Relaxed structures from a DFT study of the reaction CH3* + H* → CH4(g) (recombinative desorption) at two bonded surface atoms (Ge-CH3 and Sn-H) on otherwise H-covered Ge(110)

They can include metastable forms and reference structures, such as a clean host or a free molecule. Learned potentials proposed many of the starting structures, and made any amorphous part.

A slab (CGe59H26Sn), relaxed in r2SCAN+rVV10 with the first 24 atoms held:
87
Lattice="12.0007 0 0 0 11.3144 0 0 0 25" pbc="T T F"
H 0 0.889 6
H 4 0.889 6
H 8.001 0.889 6
H 2 3.354 6
H 6 3.354 6
H 10.001 3.354 6
H 0 6.546 6
H 4 6.546 6
H 8.001 6.546 6
H 2 9.011 6
H 6 9.011 6
H 10.001 9.011 6
Ge 0 0 7.257
Ge 4 0 7.257
Ge 8.001 0 7.257
Ge 2 4.243 7.257
Ge 6 4.243 7.257
Ge 10.001 4.243 7.257
Ge 0 5.657 7.257
Ge 4 5.657 7.257
Ge 8.001 5.657 7.257
Ge 2 9.9 7.257
Ge 6 9.9 7.257
Ge 10.001 9.9 7.257
Ge 0.003 1.416 9.235
Ge 3.998 1.416 9.235
Ge 8 1.422 9.23
Ge 2.002 2.833 9.241
Ge 5.997 2.83 9.235
Ge 10.003 2.829 9.235
Ge 0.003 7.071 9.239
Ge 3.999 7.067 9.249
Ge 7.999 7.072 9.232
Ge 2.001 8.482 9.237
Ge 6 8.48 9.233
Ge 10 8.478 9.23
Ge 8.002 0.005 11.215
Ge 2.002 4.243 11.242
Ge 5.998 4.247 11.225
Ge 10.001 4.253 11.22
Ge 0.002 5.661 11.238
Ge 7.998 5.663 11.225
Ge 2.002 9.888 11.235
Ge 6.006 9.9 11.218
Ge 9.993 9.899 11.212
Ge 4.003 11.302 11.217
Ge 11.997 11.3 11.215
Ge 4.001 5.664 11.26
Ge 4.004 1.398 13.204
Ge 8.009 1.428 13.198
Ge 11.987 1.403 13.197
Ge 1.995 2.788 13.206
Ge 5.998 2.82 13.203
Ge 10.006 2.841 13.208
Ge 7.999 7.079 13.217
Ge 11.988 7.084 13.229
Ge 2.003 8.48 13.24
Ge 6.006 8.501 13.22
Ge 9.993 8.499 13.209
Ge 4.017 7.075 13.273
Ge 8.013 0.02 15.175
Ge 11.987 -0.001 15.182
Ge 6.019 4.237 15.174
Ge 9.97 4.263 15.185
Ge 7.988 5.635 15.176
Ge 11.889 5.726 15.246
Ge 1.988 9.938 15.193
Ge 9.993 9.926 15.183
Ge 6.022 9.95 15.18
Ge 4.003 11.305 15.192
Ge 4.115 5.715 15.308
Sn 1.997 4.229 15.382
H 4.004 0.902 16.434
H 8.018 0.918 16.427
H 11.981 0.906 16.427
H 6.049 3.341 16.429
H 9.974 3.367 16.438
H 7.988 6.525 16.435
H 9.981 9.034 16.438
H 6.069 9.082 16.449
H 11.765 6.672 16.456
H 1.954 9.06 16.46
H 1.962 3.213 16.775
C 4.288 6.756 16.972
H 3.604 7.603 16.971
H 5.311 7.116 17.077
H 4.049 6.101 17.81
